Relaxed point defects in BeZnS2 (Pna21)

Each is one defect in a periodic cell, named by the atoms that it adds and removes. Nearby atoms may have rearranged, and its site needn't be the most stable one. Unless it was free, the lattice is the bulk crystal's, which may come from another functional.

One S vacancy (Be16S31Zn16, charge +2), relaxed in r2SCAN:
63
Lattice="-6.2391 -7.2518 5.9502 6.2391 -7.2518 5.9502 -6.2391 7.2518 5.9502" pbc="T T T"
S 0.629 -2.62 2.327
Be -0.463 -0.947 2.975
S -3.486 -2.817 5.088
S -0.403 -0.79 5.091
S -3.727 -6.226 5.31
S 2.497 -6.233 5.318
S -0.611 -4.637 5.301
S -3.736 1.017 5.303
Be -5.737 -6.354 5.931
Be -2.621 -4.541 5.933
Be 3.575 -4.527 5.938
Zn -2.546 -0.872 5.943
Be -5.748 0.924 5.936
Be 0.485 -6.316 5.957
Zn 0.545 -2.722 5.974
Be -2.664 2.718 5.973
Zn -5.695 4.524 5.963
S -5.78 -6.492 8.057
S 0.396 -6.456 8.061
S -2.737 -4.427 8.064
S 3.5 -4.396 8.064
S -5.805 0.757 8.067
S -2.72 2.829 8.08
S 0.62 -9.863 8.269
S -2.516 -8.268 8.29
S 3.752 -8.253 8.285
S 0.611 -2.613 8.295
S -2.484 -0.99 8.276
Be -3.605 -9.968 8.938
Be 2.675 -9.96 8.894
Be -0.506 -8.148 8.893
Zn 2.527 -6.372 8.922
Zn -0.537 -4.539 8.939
Be -0.446 -0.897 8.933
Zn -6.768 2.744 8.925
Zn -3.653 -6.363 8.986
Zn -3.663 0.911 8.97
Zn -7.07 -4.975 9.066
Be -3.074 -2.736 9.079
Be -7.019 -0.48 9.081
S -0.444 -8.011 11.034
S -0.407 -0.793 11.045
S -3.542 -10.079 11.057
S -9.776 -2.833 11.067
S -3.519 -2.817 11.053
S -6.673 -0.776 11.051
S -0.638 -11.927 11.26
Zn 0.53 -10.012 11.317
S -3.738 -6.217 11.279
S -6.861 -4.642 11.276
S -0.615 -4.647 11.259
Zn -2.595 -8.144 11.891
Be -5.746 -6.354 11.911
Be -2.621 -4.543 11.917
Zn -5.697 -2.72 11.868
Zn -8.844 -0.903 11.936
Zn -2.548 -0.865 11.924
S -5.818 -6.458 14.018
S -2.684 -4.42 14.021
S -2.536 -8.268 14.224
Zn -6.811 -4.552 14.843
Be -3.629 -9.962 14.927
Zn -3.697 -6.312 14.887

One S vacancy (Be16S31Zn16, charge -2), relaxed in r2SCAN:
63
Lattice="-6.2391 -7.2518 5.9502 6.2391 -7.2518 5.9502 -6.2391 7.2518 5.9502" pbc="T T T"
S 0.595 -2.422 2.371
Be -0.626 -0.729 3.165
S -3.547 -2.819 5.089
S -3.58 -6.212 5.15
S -0.413 -0.839 5.242
S 2.536 -6.232 5.333
S -0.563 -4.613 5.3
S -3.726 1.023 5.33
Be -5.516 -6.28 5.919
Be -2.588 -4.494 5.946
Be -5.755 0.928 5.95
Be 0.501 -6.336 5.95
Be 3.655 -4.536 5.99
Zn -5.686 -2.705 6.049
Zn 0.61 -2.739 6.026
Zn -2.581 -0.909 6.002
Be -2.59 2.719 5.976
Zn -5.666 4.568 5.993
Zn -4.522 -6.282 8.019
S -2.735 -4.422 8.038
S 0.403 -6.442 8.071
S 3.62 -4.454 8.093
S -5.819 0.849 8.083
S -2.722 2.86 8.103
S 0.571 -9.858 8.271
S 3.667 -8.292 8.309
S -2.567 -8.179 8.286
S -5.612 -2.626 8.317
S 0.657 -2.62 8.349
S -2.472 -0.99 8.328
Be 2.58 -9.978 8.918
Be -3.598 -9.883 8.924
Be -0.546 -8.135 8.91
Zn 2.559 -6.329 8.932
Zn -0.619 -4.526 8.928
Be -3.621 -2.712 8.88
Be -6.67 -0.941 8.9
Zn -6.756 2.84 8.918
Zn -6.884 -5.693 9.016
Be -0.438 -0.894 8.979
Zn -3.665 0.912 8.957
S -0.407 -8.035 11.042
S -3.503 -2.806 11.034
S -6.619 -0.787 11.037
S -3.492 -10.082 11.059
S -9.746 -2.828 11.07
S -0.348 -0.726 11.111
S -3.78 -6.205 11.187
S -0.551 -11.902 11.294
S -6.844 -4.66 11.287
S -0.602 -4.612 11.267
Zn -2.602 -8.061 11.841
Be -2.671 -4.561 11.854
Zn -5.676 -2.755 11.861
Zn -8.764 -0.89 11.936
Zn -2.525 -0.901 11.933
Be -5.723 -6.322 11.955
S -2.677 -4.373 13.983
S -5.79 -6.448 14.077
S -2.46 -8.303 14.185
Zn -3.57 -6.355 14.764
Be -3.531 -10.004 14.888
Zn -6.793 -4.526 14.919

One S vacancy (Be16S31Zn16, charge -4), relaxed in r2SCAN:
63
Lattice="-6.2391 -7.2518 5.9502 6.2391 -7.2518 5.9502 -6.2391 7.2518 5.9502" pbc="T T T"
S 0.566 -2.424 2.35
Zn -1.71 1.345 3.083
Be -0.718 -0.765 3.195
S -3.609 -2.849 5.116
S -3.775 -6.208 5.26
S 2.47 -6.225 5.313
S -0.644 -4.637 5.303
S -0.482 -0.834 5.252
S -3.736 1.052 5.258
Be -5.872 -6.227 5.8
Be -5.714 0.951 5.923
Be 0.445 -6.345 6.02
Be -2.684 -4.528 5.991
Be 3.545 -4.477 5.965
Zn 0.512 -2.75 6.026
Zn -2.693 -0.861 5.954
Be -2.671 2.692 5.964
Zn -5.728 4.617 5.966
Zn -5.755 -2.732 6.055
Zn -5.904 -6.351 7.93
S 3.348 -4.314 7.979
S 0.435 -6.455 8.072
S -2.701 -4.395 8.091
S -5.87 0.839 8.072
S -2.821 2.859 8.078
S 0.585 -9.877 8.234
S 3.613 -8.382 8.346
S -2.458 -8.275 8.303
S -5.659 -2.628 8.324
S 0.568 -2.563 8.33
S -2.564 -0.989 8.288
Be 2.562 -10.01 8.932
Be -3.645 -9.884 8.912
Be -0.451 -8.116 8.881
Zn -0.552 -4.584 8.899
Be -3.664 -2.715 8.903
Be -6.706 -0.941 8.919
Be -0.556 -0.898 8.916
Zn -6.764 2.837 8.922
Zn -3.904 -6.43 9.022
Zn -3.729 0.907 8.958
S -3.601 -10.028 11.031
S -0.41 -8.019 11.045
S -6.695 -0.78 11.047
S -0.489 -0.75 10.996
S -0.709 -11.799 11.146
S -9.803 -2.797 11.067
S -3.548 -2.806 11.055
S -6.92 -4.67 11.255
S -0.621 -4.596 11.27
S -3.721 -6.212 11.402
Zn -5.744 -2.773 11.83
Zn -2.557 -8.137 11.918
Be -5.805 -6.307 11.938
Be -2.647 -4.507 11.93
Zn -2.584 -0.861 12.039
Zn -8.859 -0.845 11.952
S -2.701 -4.413 14.05
S -5.862 -6.428 14.063
S -2.51 -8.257 14.241
Zn -6.887 -4.461 14.821
Be -3.627 -9.948 14.875
Zn -3.657 -6.346 14.866

One S vacancy (Be16S31Zn16, charge -3, atomic moments summing to 0.5 μB), relaxed in r2SCAN:
63
Lattice="-6.2391 -7.2518 5.9502 6.2391 -7.2518 5.9502 -6.2391 7.2518 5.9502" pbc="T T T"
S 0.579 -2.657 2.365
Be -0.476 -0.874 2.965
S -3.52 -2.874 5.047
S -0.428 -0.811 5.116
S 2.469 -6.261 5.331
S -3.784 -6.238 5.34
S -0.618 -4.635 5.346
S -3.752 0.986 5.343
Zn -2.609 -0.957 5.95
Be -5.81 -6.352 6.013
Be 0.465 -6.328 6.023
Be 3.597 -4.557 6.012
Be -2.661 -4.54 5.967
Zn -5.73 -2.83 5.979
Zn 0.546 -2.716 5.987
Be -5.771 0.82 5.968
Be -2.592 2.694 5.958
Zn -5.702 4.492 5.985
S 0.461 -6.476 8.119
S -5.884 -6.44 8.083
S -2.669 -4.491 8.104
S 3.602 -4.388 8.078
S -5.859 0.667 8.118
S -2.761 2.796 8.097
S 0.62 -9.864 8.225
Zn -5.734 -2.717 8.236
S -2.533 -8.299 8.335
S 3.729 -8.268 8.317
S 0.579 -2.64 8.318
S -2.545 -1.086 8.3
Be -3.63 -9.997 8.949
Be 2.577 -9.976 8.906
Be -0.447 -8.226 8.912
Zn -3.785 -6.381 8.925
Zn 2.661 -6.264 8.943
Zn -0.54 -4.595 8.981
Be -0.519 -0.936 8.951
Zn -3.693 0.845 8.959
Zn -6.79 2.641 8.958
Be -3.527 -2.839 9.052
Be -6.897 -0.924 9.118
Zn -5.773 -2.805 10.594
S -0.448 -8.062 11.007
S -3.551 -10.106 11.069
S -9.797 -2.861 11.062
S -3.434 -2.868 11.145
S -0.43 -0.831 11.069
S -0.69 -11.99 11.16
S -6.767 -0.7 11.186
S -3.756 -6.263 11.278
S -6.898 -4.693 11.268
S -0.606 -4.7 11.314
Zn -2.553 -8.176 11.933
Be -5.808 -6.298 11.9
Be -2.642 -4.591 11.952
Zn -8.892 -0.919 11.983
Zn -2.586 -0.904 11.963
S -5.884 -6.486 14.033
S -2.708 -4.463 14.059
S -2.602 -8.25 14.27
Zn -6.785 -4.465 14.815
Be -3.601 -10.032 14.857
Zn -3.756 -6.353 14.916

One S vacancy (Be16S31Zn16, charge -1, atomic moments summing to 0.5 μB), relaxed in r2SCAN:
63
Lattice="-6.2391 -7.2518 5.9502 6.2391 -7.2518 5.9502 -6.2391 7.2518 5.9502" pbc="T T T"
S 0.643 -2.591 2.352
S -2.36 -0.937 2.369
Be -0.302 -0.876 3.12
S -3.525 -2.815 5.101
S -0.395 -0.799 5.192
S -3.758 -6.209 5.349
S 2.508 -6.227 5.306
S -0.627 -4.637 5.33
S -3.729 1.019 5.31
Be -5.797 -6.144 5.919
Be -2.57 2.704 5.914
Be 0.484 -6.338 5.957
Be -2.656 -4.525 6.016
Be 3.594 -4.512 5.952
Zn -5.676 -2.66 5.979
Zn 0.558 -2.743 6.016
Zn -2.567 -0.896 5.986
Be -5.753 0.934 5.952
Zn -5.666 4.571 5.963
S -2.699 2.831 8.046
S 0.438 -6.433 8.081
S -2.8 -4.514 8.12
S 3.668 -4.442 8.055
S -5.814 0.78 8.08
S 0.654 -9.792 8.248
S -2.559 -8.22 8.303
Zn -6.414 -5.119 8.302
S -5.627 -2.67 8.287
S 0.631 -2.641 8.338
S -2.478 -1.034 8.312
Be -3.569 -9.957 8.914
Be 2.696 -9.907 8.932
Be -0.51 -8.122 8.911
Zn -4.319 -6.531 8.888
Zn 2.616 -6.304 8.925
Zn -0.639 -4.551 8.947
Be -3.614 -2.749 8.914
Be -6.716 -0.961 8.924
Zn -3.649 0.89 8.925
Zn -6.78 2.725 8.944
Be -0.455 -0.898 8.974
S -0.43 -8.009 11.042
S -9.754 -2.836 11.048
S -6.661 -0.789 11.049
S -3.547 -10.072 11.052
S -3.522 -2.802 11.061
S -0.386 -0.709 11.118
S -0.641 -11.784 11.165
S -6.831 -4.682 11.163
S -3.749 -6.207 11.267
S -0.61 -4.605 11.286
Zn -5.718 -2.782 11.847
Zn -2.6 -8.111 11.89
Be -5.745 -6.293 11.942
Be -2.649 -4.524 11.903
Zn -8.812 -0.9 11.937
Zn -2.55 -0.883 11.941
S -2.697 -4.393 14.043
S -5.816 -6.44 14.064
S -2.503 -8.262 14.228
Zn -6.771 -4.453 14.806
Be -3.531 -10.005 14.876
Zn -3.663 -6.341 14.911

One S vacancy (Be16S31Zn16, charge +1, atomic moments summing to 0.4 μB), relaxed in r2SCAN:
63
Lattice="-6.2391 -7.2518 5.9502 6.2391 -7.2518 5.9502 -6.2391 7.2518 5.9502" pbc="T T T"
S 0.622 -2.581 2.326
Be -0.623 -1.194 3.144
S -3.529 -2.824 5.083
S -0.409 -0.813 5.128
S -3.714 -6.239 5.311
S 2.5 -6.235 5.314
S -0.62 -4.645 5.302
S -3.736 1.01 5.32
Be -5.728 -6.299 5.502
Be -2.633 -4.512 5.947
Zn -5.666 4.503 5.942
Be 0.475 -6.346 5.952
Be 3.603 -4.556 5.957
Zn 0.571 -2.763 5.979
Zn -5.668 -2.682 5.95
Zn -2.58 -0.901 5.977
Be -5.762 0.91 5.951
Be -2.635 2.704 5.952
S 0.426 -6.454 8.073
S 3.626 -4.458 8.079
S -2.724 -4.418 8.065
S -5.814 0.785 8.073
S -2.715 2.845 8.071
S 0.6 -9.842 8.277
S -2.567 -8.212 8.297
S 3.752 -8.246 8.277
S -5.608 -2.616 8.273
S 0.641 -2.638 8.292
S -2.491 -1.016 8.29
Be -3.592 -9.95 8.945
Be 2.624 -9.963 8.918
Be -0.508 -8.137 8.92
Zn -3.772 -6.29 8.93
Zn -6.685 -4.562 8.938
Zn -0.558 -4.539 8.941
Be -3.593 -2.704 8.925
Be -6.719 -0.918 8.927
Be -0.469 -0.934 8.904
Zn -3.661 0.902 8.941
Zn -6.782 2.705 8.928
Zn 2.572 -6.331 8.958
S -0.433 -8.034 11.039
S -9.76 -2.845 11.044
S -3.537 -2.83 11.046
S -6.66 -0.799 11.047
S -3.522 -10.096 11.058
S -0.415 -0.807 11.051
S -6.848 -4.662 11.25
S -0.601 -11.87 11.257
S -3.746 -6.235 11.253
S -0.621 -4.64 11.263
Zn -2.578 -8.152 11.914
Be -5.742 -6.329 11.907
Be -2.641 -4.53 11.898
Zn -5.695 -2.731 11.904
Zn -8.801 -0.93 11.925
Zn -2.587 -0.894 11.891
S -5.814 -6.465 14.027
S -2.7 -4.407 14.019
S -2.495 -8.28 14.234
Zn -6.797 -4.514 14.843
Be -3.562 -9.996 14.873
Zn -3.64 -6.356 14.853

One S vacancy (Be16S31Zn16), relaxed in r2SCAN:
63
Lattice="-6.2391 -7.2518 5.9502 6.2391 -7.2518 5.9502 -6.2391 7.2518 5.9502" pbc="T T T"
S 0.614 -2.598 2.321
Be -0.492 -0.874 2.963
S -0.433 -0.79 5.083
S -3.647 -2.851 5.174
S -3.741 -6.251 5.3
S 2.497 -6.244 5.318
S -0.629 -4.649 5.3
S -3.734 1.019 5.302
Be -2.658 -4.528 5.924
Zn 0.541 -2.723 5.933
Zn -2.601 -0.93 5.91
Be -5.768 0.863 5.929
Be -2.6 2.719 5.893
Zn -5.699 4.516 5.947
Be -5.776 -6.344 5.95
Be 0.479 -6.341 5.958
Be 3.61 -4.54 5.952
Zn -5.746 -2.821 6.523
S -2.695 2.819 8.038
S 0.436 -6.483 8.086
S -5.848 -6.407 8.062
S -2.691 -4.46 8.065
S 3.585 -4.394 8.062
S -5.817 0.754 8.071
S 0.614 -9.877 8.264
S -2.487 -8.277 8.297
S 3.72 -8.278 8.301
S 0.602 -2.618 8.268
S -2.53 -1.026 8.262
Zn -6.534 -4.095 8.608
Be -3.596 -9.98 8.908
Zn -3.711 -6.385 8.92
Zn 2.618 -6.309 8.924
Zn -0.52 -4.56 8.931
Be -0.482 -0.909 8.91
Zn -6.781 2.736 8.924
Be 2.603 -9.977 8.976
Be -0.457 -8.2 8.978
Be -3.32 -2.771 8.99
Be -6.917 -0.703 8.987
Zn -3.662 0.913 8.955
S -3.546 -10.097 11.029
S -9.784 -2.832 11.035
S -3.549 -2.839 11.032
S -6.66 -0.803 11.026
S -0.429 -0.805 11.032
S -0.371 -8.146 11.126
S -6.835 -4.607 11.089
S -3.737 -6.245 11.246
S -0.618 -11.893 11.26
S -0.621 -4.668 11.258
Be -5.779 -6.305 11.838
Zn -2.556 -8.164 11.862
Be -2.643 -4.556 11.901
Zn -5.73 -2.768 11.896
Zn -8.82 -0.911 11.922
Zn -2.572 -0.904 11.929
S -5.859 -6.452 13.979
S -2.708 -4.419 14.031
S -2.558 -8.261 14.211
Be -3.613 -9.995 14.862
Zn -3.726 -6.33 14.874
Zn -6.792 -4.523 14.907
